Relaxed structures: Fm-3m BaS(100) on Pcca BiGaO3(100)

5 cells of BaS(100) on 2 of BiGaO3(100), with [031] along [001]; the film is strained by +1.8% and −2.2% in the plane and +0.3% along its normal. The learned potential PET-MAD placed the film on the substrate, for up to three pairs of terminations. DFT then relaxed up to 6 Å on each side of the interface, with the rest of the substrate held and the rest of the film rigid, and the same atoms of each slab alone.

The interface (30 Ba, 28 Bi, 28 Ga, 84 O and 30 S atoms), relaxed in r2SCAN+rVV10:
200
Lattice="0 9.8779 0 -10.2863 0 0 0 0 50.4" pbc="T T F"
O -6.607 4.163 6.923
O -1.464 4.163 6.923
O -7.17 6.975 7.03
O -2.027 6.975 7.03
O -8.633 9.649 7.045
O -3.49 9.649 7.045
Bi -5.5 5.827 7.375
Bi -0.357 5.827 7.375
Bi -10.026 1.045 7.808
Bi -4.883 1.045 7.808
Ga -7.618 8.46 7.946
Ga -2.475 8.46 7.946
Ga -7.536 3.908 8.449
Ga -2.393 3.908 8.449
O -9.313 4.083 8.626
O -4.17 4.083 8.626
O -6.074 9.347 8.558
O -0.931 9.347 8.558
O -6.884 2.423 9.321
O -1.741 2.423 9.321
O -6.596 5.306 9.528
O -1.452 5.306 9.528
O -8.332 7.8 9.552
O -3.189 7.8 9.552
O -9.204 0.722 9.803
O -4.06 0.722 9.803
Bi -10.248 8.764 10.54
Bi -5.105 8.764 10.54
Ga -7.69 1.407 10.636
Ga -2.547 1.407 10.636
Bi -10.244 3.749 10.601
Bi -5.101 3.749 10.601
Ga -7.721 6.405 10.607
Ga -2.578 6.405 10.607
O -9.201 5.54 11.292
O -4.058 5.54 11.292
O -6.373 0.478 11.484
O -1.23 0.478 11.484
O -8.448 2.521 11.933
O -3.305 2.521 11.933
O -6.964 7.296 12.053
O -1.821 7.296 12.053
O -6.33 4.435 12.458
O -1.187 4.435 12.458
O -9.099 9.374 12.458
O -3.956 9.374 12.458
Bi -5.143 1.125 13.299
Bi 0 1.125 13.299
Ga -7.715 3.549 13.299
Ga -2.572 3.549 13.299
Bi -5.143 6.064 13.299
Bi 0 6.064 13.299
Ga -7.715 8.488 13.299
Ga -2.572 8.488 13.299
O -9.099 4.435 14.14
O -3.956 4.435 14.14
O -6.33 9.374 14.14
O -1.187 9.374 14.14
O -6.997 2.47 14.652
O -1.854 2.47 14.652
O -8.432 7.408 14.652
O -3.289 7.408 14.652
O -9.099 0.504 15.165
O -3.956 0.504 15.165
O -6.33 5.443 15.165
O -1.187 5.443 15.165
Ga -7.715 1.39 16.006
Ga -2.572 1.39 16.006
Bi -5.143 3.814 16.006
Bi 0 3.814 16.006
Ga -7.715 6.329 16.006
Ga -2.572 6.329 16.006
Bi -5.143 8.753 16.006
Bi 0 8.753 16.006
O -6.33 0.504 16.847
O -1.187 0.504 16.847
O -9.099 5.443 16.847
O -3.956 5.443 16.847
O -8.432 2.47 17.359
O -3.289 2.47 17.359
O -6.997 7.408 17.359
O -1.854 7.408 17.359
O -6.33 4.435 17.871
O -1.187 4.435 17.871
O -9.099 9.374 17.871
O -3.956 9.374 17.871
Bi -5.143 1.125 18.712
Bi 0 1.125 18.712
Ga -7.715 3.549 18.712
Ga -2.572 3.549 18.712
Bi -5.143 6.064 18.712
Bi 0 6.064 18.712
Ga -7.715 8.488 18.712
Ga -2.572 8.488 18.712
O -9.099 4.435 19.553
O -3.956 4.435 19.553
O -6.33 9.374 19.553
O -1.187 9.374 19.553
O -3.359 7.302 19.916
O -8.464 7.347 20.01
O -7.019 2.547 20.123
O -1.863 2.535 20.116
O -9.058 0.503 20.529
O -3.909 0.487 20.545
O -1.058 5.545 20.683
O -6.227 5.571 20.703
Ga -2.587 6.357 21.3
Ga -7.773 1.443 21.427
Ga -2.622 1.446 21.426
Bi -0.022 3.798 21.43
Ga -7.707 6.395 21.427
Bi -10.274 8.754 21.418
Bi -5.191 8.772 21.45
Bi -5.241 3.817 21.455
O -6.252 0.709 22.21
O -1.111 0.688 22.244
O -1.956 7.78 22.299
O -8.81 5.234 22.394
O -3.667 5.284 22.356
O -7.059 7.715 22.546
O -8.583 2.407 22.787
O -3.435 2.414 22.799
O -6.18 4.051 23.432
O -1.06 4.083 23.434
O -9.157 9.445 23.35
O -4.095 9.47 23.361
Ga -2.87 4.016 23.548
Ga -7.964 3.975 23.624
Ga -2.57 8.536 23.847
Bi -0.139 1.023 24.134
Bi -5.349 1.124 24.119
Ga -7.808 8.387 24.131
Bi -0.011 5.773 24.781
Bi -4.814 6.225 24.863
O -1.348 9.384 24.871
O -8.412 6.934 25.044
O -2.962 7.149 24.96
O -6.568 9.471 24.963
O -8.961 4.184 25.138
O -3.732 4.421 25.099
Ba -1.811 8.224 27.258
S -0.746 5.231 27.35
Ba -7.961 6.037 27.444
S -4.958 6.876 27.44
S -2.971 1.113 27.535
Ba -9.862 2.277 27.526
Ba -6.066 0.07 27.573
S -6.842 3.056 27.626
Ba -3.822 3.942 27.614
S -9.097 9.19 27.609
S -5.938 0.108 30.742
Ba -2.839 1.116 30.685
S -10.043 2.197 30.661
Ba -6.925 3.113 30.731
Ba -0.767 5.15 30.72
S -7.979 6.088 30.693
Ba -4.891 7.049 30.738
S -1.853 8.046 30.672
Ba -9.057 9.053 30.69
S -3.814 4.12 30.771
Ba -5.926 0.159 33.908
S -2.84 1.147 33.908
Ba -10.04 2.135 33.908
S -6.955 3.123 33.908
Ba -3.869 4.111 33.908
S -0.783 5.098 33.908
Ba -7.983 6.086 33.908
S -4.897 7.074 33.908
Ba -1.811 8.062 33.908
S -9.012 9.049 33.908
S -5.926 0.159 37.112
Ba -2.84 1.147 37.112
S -10.04 2.135 37.112
Ba -6.955 3.123 37.112
S -3.869 4.111 37.112
Ba -0.783 5.098 37.112
S -7.983 6.086 37.112
Ba -4.897 7.074 37.112
S -1.811 8.062 37.112
Ba -9.012 9.049 37.112
Ba -5.931 0.159 40.322
S -2.841 1.15 40.33
Ba -10.045 2.134 40.322
S -6.955 3.126 40.33
Ba -3.873 4.11 40.322
S -0.783 5.101 40.33
Ba -7.988 6.086 40.322
S -4.898 7.077 40.33
Ba -1.816 8.061 40.322
S -9.012 9.052 40.33
S -5.931 0.154 43.458
Ba -2.844 1.14 43.464
S -10.046 2.13 43.458
Ba -6.958 3.116 43.464
S -3.874 4.105 43.458
Ba -0.787 5.091 43.464
S -7.988 6.081 43.458
Ba -4.901 7.067 43.464
S -1.817 8.056 43.458
Ba -9.016 9.042 43.464

The strained slab of Fm-3m BaS(100) alone (30 Ba and 30 S atoms), relaxed in r2SCAN+rVV10:
60
Lattice="0 9.8779 0 -10.2863 0 0 0 0 30.24" pbc="T T F"
Ba -5.923 0.148 7.165
S -2.838 1.137 7.174
Ba -10.038 2.125 7.166
S -6.951 3.114 7.173
Ba -3.867 4.1 7.165
S -0.78 5.09 7.172
Ba -7.982 6.077 7.169
S -4.895 7.064 7.173
Ba -1.808 8.055 7.164
S -9.011 9.042 7.173
S -5.928 0.153 10.301
Ba -2.841 1.139 10.309
S -10.042 2.131 10.3
Ba -6.955 3.114 10.308
S -3.871 4.105 10.302
Ba -0.784 5.09 10.307
S -7.985 6.081 10.303
Ba -4.897 7.066 10.309
S -1.812 8.056 10.302
Ba -9.013 9.042 10.309
Ba -5.926 0.151 13.52
S -2.841 1.138 13.52
Ba -10.041 2.126 13.52
S -6.955 3.114 13.52
Ba -3.869 4.102 13.52
S -0.783 5.09 13.52
Ba -7.984 6.077 13.52
S -4.898 7.065 13.52
Ba -1.812 8.053 13.52
S -9.012 9.041 13.52
S -5.926 0.151 16.725
Ba -2.841 1.138 16.725
S -10.041 2.126 16.725
Ba -6.955 3.114 16.725
S -3.869 4.102 16.725
Ba -0.783 5.09 16.725
S -7.984 6.077 16.725
Ba -4.898 7.065 16.725
S -1.812 8.053 16.725
Ba -9.012 9.041 16.725
Ba -5.931 0.15 19.934
S -2.841 1.141 19.943
Ba -10.046 2.126 19.934
S -6.956 3.117 19.943
Ba -3.874 4.101 19.934
S -0.784 5.093 19.943
Ba -7.988 6.077 19.934
S -4.898 7.068 19.943
Ba -1.817 8.052 19.934
S -9.013 9.044 19.943
S -5.932 0.145 23.071
Ba -2.845 1.131 23.076
S -10.046 2.121 23.071
Ba -6.959 3.107 23.076
S -3.874 4.097 23.071
Ba -0.787 5.082 23.076
S -7.989 6.072 23.071
Ba -4.902 7.058 23.076
S -1.817 8.048 23.071
Ba -9.016 9.034 23.076
